Relaxed structures: Cmmm Ta5B6(111) on C2/m TiO(20-1)

2 cells of Ta5B6(111) on 4 of TiO(20-1), with [10-1] along [132]; the film is strained by +4.3% and −3.8% in the plane and −0.3% along its normal. The learned potential PET-MAD placed the film on the substrate, for up to three pairs of terminations. DFT then relaxed up to 6 Å on each side of the interface, with the rest of the substrate held and the rest of the film rigid, and the same atoms of each slab alone.

The interface (72 B, 60 O, 60 Ta and 60 Ti atoms), relaxed in r2SCAN+rVV10:
252
Lattice="6.1924 6.2722 0 -10.3206 6.2722 0 0 0 38.4" pbc="T T F"
O -0.006 0.028 6.757
O -2.068 1.86 6.767
O -4.137 4.126 6.786
O -0.009 4.126 6.786
O -6.199 6.3 6.757
O -2.07 6.3 6.757
O 2.058 6.3 6.757
O -8.26 8.132 6.767
O -4.132 8.132 6.767
O -0.004 8.132 6.767
O -6.201 10.398 6.786
O -2.073 10.398 6.786
Ti -0.006 2.164 6.898
Ti -8.261 6.035 6.862
Ti -4.133 6.036 6.862
Ti -0.005 6.035 6.862
Ti 4.124 6.035 6.862
Ti -6.199 8.437 6.898
Ti -2.07 8.437 6.898
Ti 2.058 8.437 6.898
Ti -2.068 2.054 8.826
Ti -4.131 4.051 8.829
Ti -0.002 4.051 8.829
O -8.259 6.194 8.832
Ti -6.196 6.241 8.843
O -4.131 6.194 8.832
Ti -2.068 6.241 8.843
O -0.003 6.194 8.832
Ti 2.061 6.241 8.843
O 4.125 6.194 8.832
Ti -8.261 8.326 8.826
Ti -4.133 8.326 8.826
Ti -0.004 8.326 8.826
Ti -6.195 10.323 8.829
Ti -2.067 10.323 8.829
Ti -4.132 12.513 8.843
O -6.196 4.139 8.917
O -2.067 4.139 8.917
O 2.061 4.139 8.917
O -4.131 10.411 8.917
Ti -0.003 1.941 10.792
Ti -6.195 8.213 10.792
Ti -2.067 8.213 10.792
Ti 2.061 8.213 10.792
O -2.067 2.069 10.907
O -4.128 4.072 10.914
O 0 4.072 10.914
O -6.199 6.206 10.915
O -2.071 6.206 10.915
O 2.058 6.206 10.915
O -8.259 8.341 10.907
O -4.131 8.341 10.907
O -0.003 8.341 10.907
O -6.192 10.344 10.914
O -2.064 10.344 10.914
O -4.135 12.478 10.915
Ti -6.192 4.197 11.024
Ti -2.064 4.197 11.024
Ti 2.064 4.197 11.024
Ti -4.128 10.469 11.024
O -0.008 2.05 12.883
Ti -6.192 6.175 12.924
Ti 2.062 6.217 12.944
O -6.206 8.298 12.896
O -2.053 8.302 12.903
O 2.065 8.32 12.906
Ti -6.206 10.421 12.923
Ti -4.143 12.488 12.943
Ti 2.046 2.113 12.988
Ti -2.06 2.155 12.96
Ti -4.114 4.145 12.985
Ti -0.006 4.164 12.953
O -4.123 6.238 12.998
Ti -2.051 6.176 12.963
O -8.251 6.26 12.988
O 4.116 6.273 12.986
Ti -4.127 8.359 12.955
Ti 0.006 8.4 13.026
Ti -2.064 10.425 12.954
O -0.01 6.279 13.06
Ti -4.157 10.355 14.782
Ti -6.161 4.049 14.889
Ti 2.002 4.071 14.866
O 4.079 4.319 14.927
O -2.034 2.106 14.997
Ti -1.973 4.011 14.955
O 0.019 4.347 15.01
O -6.22 6.153 14.95
O -4.102 8.364 14.961
O -2.069 10.574 15.001
O 1.911 2.111 15.059
O -4.08 4.283 15.075
O -2.014 6.139 15.109
O 2.084 6.208 15.099
Ti -4.069 6.394 15.091
Ti -8.379 6.468 15.06
Ti 4.09 6.498 15.063
O -4.19 12.473 15.081
Ti 0.09 6.418 15.172
O 0.034 8.357 15.165
O -6.322 8.429 16.672
O -4.172 10.445 16.844
O 2.049 4.303 16.921
Ti -6.271 6.523 16.945
Ti -6.221 10.332 16.929
O -6.111 4.262 16.989
O -2.203 8.201 17.023
Ti -4.331 8.384 17.008
Ti -2.077 10.23 17.039
O -1.842 4.113 17.067
Ti -3.994 4.137 17.178
Ti -2.023 6.169 17.245
Ti 5.75 6.245 17.238
Ti 2.018 2.285 17.348
Ti 0.169 8.279 17.345
O 2.257 8.357 17.252
O -0.015 1.984 17.517
Ti 2.505 6.361 17.47
Ti 0.15 4.206 17.851
Ti -2.05 2.306 18.122
B -5.011 7.108 18.85
B -3.777 5.833 18.918
Ta -5.99 4.879 19.116
Ta -2.784 8.078 19.123
B -1.94 10.316 19.141
B -0.752 9.058 19.228
B 4.435 6.535 19.312
Ta 0.361 1.289 19.588
B 1.491 3.3 19.554
Ta 3.511 4.351 19.637
B -5.024 8.722 19.7
Ta -7.112 7.692 19.782
Ta -4.037 10.868 19.752
B -8.134 5.629 19.853
B -2.413 5.88 20.06
B 0.7 9.018 20.114
Ta -0.369 6.9 20.2
Ta -3.478 3.817 20.289
B 1.371 4.962 20.321
B -1.752 1.868 20.439
Ta 2.386 7.105 20.429
Ta -0.711 3.964 20.487
B -6.814 5.718 21.126
B -3.723 8.846 21.082
Ta -4.592 6.607 21.15
B -5.535 4.359 21.299
B -2.432 7.467 21.29
Ta -1.517 9.743 21.278
B -0.36 1.933 21.746
B 2.747 5.079 21.73
Ta 1.725 2.941 21.835
Ta 4.823 6.098 21.782
Ta -8.883 6.256 22.034
Ta -5.782 9.391 21.997
B -6.799 7.27 22.087
B -3.708 10.404 22.073
B -1.103 7.596 22.434
B -4.218 4.484 22.459
Ta -2.158 5.492 22.526
Ta 0.95 8.623 22.535
Ta -2.456 2.524 22.7
Ta 0.645 5.662 22.678
B 2.706 6.668 22.748
B -0.38 3.531 22.774
B -5.478 7.389 23.315
B -2.396 10.532 23.339
Ta -6.403 5.151 23.439
Ta -3.3 8.284 23.417
B -4.223 6.044 23.506
B -1.125 9.167 23.53
B 0.985 3.625 24.009
B 4.086 6.75 23.991
Ta -0.027 1.48 24.083
Ta 3.075 4.622 24.07
B -8.567 5.818 24.337
Ta -7.544 7.936 24.27
B -5.471 8.954 24.337
Ta -4.454 11.074 24.261
B -2.898 6.167 24.703
B 0.198 9.303 24.703
Ta -3.924 4.046 24.775
Ta -0.828 7.183 24.775
B -2.137 2.091 25.035
Ta -1.127 4.225 24.957
B 0.959 5.227 25.035
Ta 1.969 7.361 24.957
B -7.247 5.937 25.555
Ta -5.072 6.827 25.647
B -4.151 9.073 25.555
Ta -1.976 9.963 25.647
B -5.994 4.585 25.737
B -2.898 7.721 25.737
B -0.784 2.158 26.258
Ta 1.301 3.159 26.335
B 2.312 5.294 26.258
Ta 4.397 6.295 26.335
Ta -9.317 6.475 26.517
Ta -6.221 9.611 26.517
B -7.246 7.489 26.589
B -4.15 10.625 26.589
B -4.682 4.724 26.938
B -1.586 7.86 26.938
Ta -2.609 5.731 27.004
Ta 0.487 8.867 27.004
Ta -2.901 2.758 27.183
Ta 0.195 5.895 27.183
B -0.81 3.753 27.27
B 2.286 6.889 27.27
B -5.929 7.612 27.823
B -2.833 10.748 27.823
Ta -6.852 5.371 27.915
Ta -3.755 8.507 27.915
B -4.678 6.271 27.995
B -1.582 9.407 27.995
B 0.54 3.854 28.504
B 3.636 6.991 28.504
Ta -0.47 1.717 28.584
Ta 2.627 4.853 28.584
Ta -7.994 8.175 28.742
Ta -4.898 11.311 28.742
B -8.996 6.035 28.855
B -5.9 9.171 28.855
Ta -4.364 4.254 29.23
B -3.345 6.399 29.189
Ta -1.268 7.39 29.23
B -0.249 9.535 29.189
Ta -1.584 4.463 29.396
Ta 1.512 7.599 29.396
B -2.587 2.322 29.515
B 0.51 5.458 29.515
Ta -5.516 7.041 30.1
Ta -2.42 10.177 30.1
B -7.705 6.167 30.23
B -4.609 9.303 30.23
B -6.466 4.827 30.436
B -3.37 7.963 30.436
Ta 0.852 3.419 30.785
Ta 3.948 6.555 30.785
B -1.211 2.406 30.885
B 1.885 5.542 30.885
Ta -9.789 6.731 30.949
Ta -6.693 9.867 30.949
B -7.711 7.793 31.031
B -4.614 10.929 31.031
B -5.018 4.816 31.417
Ta -3.023 5.888 31.433
B -1.922 7.952 31.417
Ta 0.074 9.024 31.433
Ta -3.338 2.998 31.617
Ta -0.242 6.134 31.617
B -1.3 4.079 31.682
B 1.796 7.215 31.682

The strained slab of Cmmm Ta5B6(111) alone (72 B and 60 Ta atoms), relaxed in r2SCAN+rVV10:
132
Lattice="6.1924 6.2722 0 -10.3206 6.2722 0 0 0 25.92" pbc="T T F"
B -5.016 6.852 6.565
B -1.919 9.988 6.565
B -3.83 5.635 6.712
B -0.734 8.771 6.712
Ta -5.96 4.674 6.791
Ta -2.864 7.811 6.791
B -8.187 5.39 7.126
B -5.091 8.526 7.125
B 1.456 3.059 7.233
B 4.552 6.195 7.233
Ta 0.43 0.984 7.279
Ta 3.527 4.12 7.279
B -2.256 5.455 7.344
B 0.841 8.591 7.343
Ta -7.103 7.429 7.478
Ta -4.006 10.565 7.478
Ta -3.523 3.595 7.926
Ta -0.427 6.731 7.926
B -1.702 1.587 8.003
B 1.394 4.723 8.003
Ta -0.679 3.723 8.1
Ta 2.418 6.859 8.1
B -6.797 5.475 8.763
B -3.7 8.611 8.763
Ta -4.613 6.396 8.905
Ta -1.517 9.532 8.905
B -5.552 4.175 8.959
B -2.456 7.311 8.959
B -0.332 1.69 9.386
B 2.764 4.826 9.386
Ta 1.766 2.684 9.51
Ta 4.862 5.82 9.51
Ta -8.863 6.033 9.66
Ta -5.767 9.169 9.66
B -6.772 7.038 9.754
B -3.676 10.174 9.754
B -4.196 4.263 10.092
B -1.1 7.399 10.092
Ta -2.133 5.266 10.156
Ta 0.963 8.402 10.156
Ta -2.428 2.293 10.321
Ta 0.669 5.429 10.321
B -0.351 3.293 10.403
B 2.745 6.429 10.403
B -5.464 7.168 10.987
B -2.368 10.304 10.987
Ta -6.375 4.932 11.074
Ta -3.279 8.068 11.074
B -4.198 5.814 11.17
B -1.101 8.95 11.17
Ta -0.009 1.253 11.734
B 0.997 3.394 11.656
Ta 3.087 4.389 11.734
B 4.094 6.53 11.656
Ta -7.53 7.708 11.922
Ta -4.434 10.844 11.922
B -8.549 5.589 11.986
B -5.452 8.725 11.986
Ta -3.905 3.818 12.424
B -2.88 5.938 12.352
Ta -0.809 6.954 12.424
B 0.216 9.075 12.352
Ta -1.108 3.996 12.606
Ta 1.988 7.133 12.606
B -2.119 1.862 12.684
B 0.977 4.998 12.684
B -7.229 5.708 13.204
B -4.132 8.844 13.204
Ta -5.054 6.598 13.296
Ta -1.958 9.734 13.296
B -5.976 4.356 13.386
B -2.88 7.492 13.386
B -0.766 1.929 13.906
B 2.33 5.065 13.906
Ta 1.319 2.93 13.984
Ta 4.416 6.066 13.984
Ta -9.299 6.246 14.166
B -7.228 7.261 14.238
Ta -6.202 9.383 14.166
B -4.132 10.397 14.238
B -4.664 4.495 14.587
B -1.568 7.631 14.587
Ta -2.591 5.502 14.653
Ta 0.506 8.638 14.653
Ta -2.883 2.53 14.832
Ta 0.213 5.666 14.832
B -0.792 3.524 14.919
B 2.304 6.66 14.919
B -5.911 7.383 15.472
B -2.814 10.519 15.472
Ta -6.833 5.142 15.564
B -4.659 6.042 15.644
Ta -3.737 8.278 15.564
B -1.563 9.178 15.644
Ta -0.451 1.488 16.233
B 0.558 3.626 16.153
Ta 2.645 4.624 16.233
B 3.655 6.762 16.153
Ta -7.975 7.946 16.391
Ta -4.879 11.082 16.391
B -8.977 5.806 16.504
B -5.881 8.942 16.504
B -3.327 6.17 16.838
B -0.231 9.306 16.838
Ta -4.346 4.025 16.879
Ta -1.249 7.161 16.879
Ta -1.566 4.234 17.045
Ta 1.53 7.37 17.045
B -2.568 2.094 17.164
B 0.528 5.23 17.164
Ta -5.498 6.812 17.749
Ta -2.401 9.948 17.749
B -7.686 5.939 17.879
B -4.59 9.075 17.879
B -6.447 4.598 18.085
B -3.351 7.734 18.085
Ta 0.871 3.191 18.434
Ta 3.967 6.327 18.434
B -1.192 2.177 18.534
B 1.904 5.313 18.534
Ta -9.77 6.502 18.598
Ta -6.674 9.638 18.598
B -7.692 7.564 18.68
B -4.596 10.7 18.68
B -5 4.588 19.066
Ta -3.004 5.659 19.082
B -1.904 7.724 19.066
Ta 0.092 8.796 19.082
Ta -3.32 2.769 19.267
B -1.282 3.85 19.331
Ta -0.224 5.905 19.267
B 1.815 6.986 19.331
